Relaxed crystal structures

In2HfO5 (Cmcm), relaxed in r2SCAN:
{"group": "Cmcm", "cell": {"a": 3.956, "b": 10.758, "c": 10.74}, "sites": [["In", "8f", 0, 0.1376, 0.0622], ["Hf", "4c", 0, 0.8204, 0.25], ["O", "4c", 0, 0.2553, 0.25], ["O", "8f", 0, 0.0473, 0.6192], ["O", "8f", 0, 0.2981, 0.5817]]}
